Relaxed surfaces of Ac2Pd6Si (P4mm)

Miller indices refer to the conventional cell with roughly a = 4.3 Å, c = 9.7 Å. A slab's termination, or an adsorbate's site, needn't be the most stable one. Unless it was free, the lattice is the bulk crystal's, which may come from another functional.

A (001) slab (2 Ac, 6 Pd and 1 Si atoms), relaxed in RPBE with the first 5 atoms held:
9
Lattice="4.3905 0 0 0 4.3905 0 0 0 23.2297" pbc="T T F"
Ac 2.195 2.195 6.585
Pd 0 0 7.035
Pd 2.195 0 8.824
Pd 0 2.195 8.824
Pd 0 0 10.608
Ac 2.195 2.195 11.389
Si 0 0 12.972
Pd 2.195 0 14.007
Pd 0 2.195 14.007

A (001) slab with O added as an adsorbate (4 Ac, 1 O, 12 Pd and 2 Si atoms), relaxed in RPBE with the first 10 atoms held:
19
Lattice="4.3905 4.3905 0 -4.3905 4.3905 0 0 0 23.2297" pbc="T T F"
Pd 0 2.195 6.741
Pd -2.195 4.391 6.741
Pd 2.195 4.391 6.741
Pd 0 6.586 6.741
Si 0 0 7.768
Si 0 4.391 7.768
Ac -2.195 2.195 9.407
Ac 2.195 2.195 9.407
Pd 0 0 10.122
Pd 0 4.391 10.122
Pd 0.029 2.17 11.899
Pd -2.245 4.391 11.9
Pd 2.211 4.391 11.869
Pd 0.029 6.611 11.899
Pd -0.075 4.391 13.533
Pd -4.276 4.391 13.686
Ac 2.215 2.381 14.317
Ac 2.215 6.4 14.317
O 2.873 4.391 15.299

A (001) slab with O added as an adsorbate (4 Ac, 1 O, 12 Pd and 2 Si atoms), relaxed in RPBE with the first 10 atoms held:
19
Lattice="4.3905 4.3905 0 -4.3905 4.3905 0 0 0 23.2297" pbc="T T F"
Pd 0 2.195 6.741
Pd -2.195 4.391 6.741
Pd 2.195 4.391 6.741
Pd 0 6.586 6.741
Si 0 0 7.768
Si 0 4.391 7.768
Ac -2.195 2.195 9.407
Ac 2.195 2.195 9.407
Pd 0 0 10.122
Pd 0 4.391 10.122
Pd -0.001 2.195 11.859
Pd -2.195 4.39 11.902
Pd 2.195 4.391 11.902
Pd 0.001 6.586 11.909
Pd 0 4.457 13.612
Pd 0 8.715 13.612
Ac -2.051 2.195 14.3
Ac 2.051 2.195 14.299
O 0 2.195 15.327

A (001) slab with CO added as an adsorbate (4 Ac, 1 C, 1 O, 12 Pd and 2 Si atoms), relaxed in RPBE with the first 10 atoms held:
20
Lattice="4.3905 4.3905 0 -4.3905 4.3905 0 0 0 23.2297" pbc="T T F"
Pd 0 2.195 6.741
Pd -2.195 4.391 6.741
Pd 2.195 4.391 6.741
Pd 0 6.586 6.741
Si 0 0 7.768
Si 0 4.391 7.768
Ac -2.195 2.195 9.407
Ac 2.195 2.195 9.407
Pd 0 0 10.122
Pd 0 4.391 10.122
Pd 0 2.15 11.946
Pd -2.241 4.391 11.946
Pd 2.24 4.391 11.946
Pd 0 6.631 11.946
Pd 0 4.391 13.626
Pd 0 0.001 13.829
Ac -2.195 2.196 14.125
Ac 2.195 2.196 14.125
C -0.001 0.003 15.735
O -0.002 0.006 16.918

A (001) slab (4 Ac, 12 Pd and 2 Si atoms), relaxed in r2SCAN with the first 8 atoms held:
18
Lattice="4.3226 0 0 0 4.3226 0 0 0 32.6101" pbc="T T F"
Ac 2.161 2.161 12.484
Si 0 0 14.126
Pd 2.161 0 15.219
Pd 0 2.161 15.219
Pd 0 0 17.391
Ac 2.161 2.161 17.427
Pd 2.161 0 19.507
Pd 0 2.161 19.507
Ac 2.161 2.161 7.788
Pd 0 0 8.303
Pd 2.161 0 10.039
Pd 0 2.161 10.039
Pd 0 0 11.771
Pd 0 0 21.234
Ac 2.161 2.161 22.026
Si 0 0 23.583
Pd 2.161 0 24.609
Pd 0 2.161 24.609

A (112) slab (8 Ac, 24 Pd and 4 Si atoms), relaxed in r2SCAN with the first 18 atoms held:
36
Lattice="6.1131 0 0 0 11.2896 0 0 0 24.7906" pbc="T T F"
Pd 3.057 9.51 10.47
Pd 1.528 7.216 10.81
Pd 4.585 7.216 10.81
Pd 0 4.61 10.95
Ac 0 10.119 10.862
Ac 3.057 4.641 10.969
Pd 1.528 1.956 11.058
Pd 4.585 1.956 11.058
Si 3.057 0.21 11.751
Pd 0 7.855 13.039
Pd 1.528 5.561 13.38
Pd 4.585 5.561 13.38
Ac 3.057 8.464 13.432
Ac 0 2.986 13.539
Pd 3.057 2.955 13.519
Pd 1.528 0.301 13.628
Pd 4.585 0.301 13.628
Si 0 9.845 14.321
Pd 0 11.151 8.003
Ac 0 6.274 8.156
Ac 3.057 0.539 8.387
Pd 1.481 8.834 8.385
Pd 4.633 8.834 8.385
Pd 3.057 6.375 8.542
Pd 1.588 3.617 8.604
Pd 4.525 3.617 8.604
Si 0 1.926 9.127
Pd 3.057 6.162 15.681
Pd 1.511 3.872 15.829
Pd 4.602 3.872 15.829
Pd 0 1.165 15.916
Ac 0 6.734 15.945
Pd 1.56 9.961 16.082
Pd 4.553 9.961 16.082
Ac 3.057 1.398 16.318
Si 3.057 8.247 16.667

A (110) slab (8 Ac, 24 Pd and 4 Si atoms), relaxed in r2SCAN with the first 14 atoms held:
36
Lattice="6.1131 0 0 0 9.4914 0 0 0 28.0261" pbc="T T F"
Ac 3.057 0.576 12.485
Si 0 2.218 12.485
Pd 0 5.484 12.485
Ac 3.057 5.52 12.485
Pd 0 9.343 12.485
Pd 1.528 3.311 14.013
Pd 4.585 3.311 14.013
Pd 1.528 7.599 14.013
Pd 4.585 7.599 14.013
Ac 0 0.576 15.541
Si 3.057 2.218 15.541
Ac 0 5.52 15.541
Pd 3.057 5.484 15.541
Pd 3.057 9.343 15.541
Pd 1.693 7.429 8.347
Pd 4.42 7.429 8.347
Ac 0 5.341 9.202
Pd 3.057 4.986 9.31
Pd 3.057 0.106 9.408
Ac 0 0.425 9.472
Si 3.057 2.475 9.507
Pd 1.46 3.347 11.021
Pd 4.653 3.347 11.021
Pd 1.506 7.594 11.019
Pd 4.607 7.594 11.019
Pd 1.582 3.357 17.022
Pd 4.531 3.357 17.022
Pd 1.55 7.583 17.104
Pd 4.563 7.583 17.104
Ac 3.057 0.712 18.521
Si 0 2.207 18.484
Pd 0 5.401 18.499
Pd 0 9.354 18.538
Ac 3.057 5.647 18.762
Pd 1.557 3.293 19.843
Pd 4.556 3.293 19.843
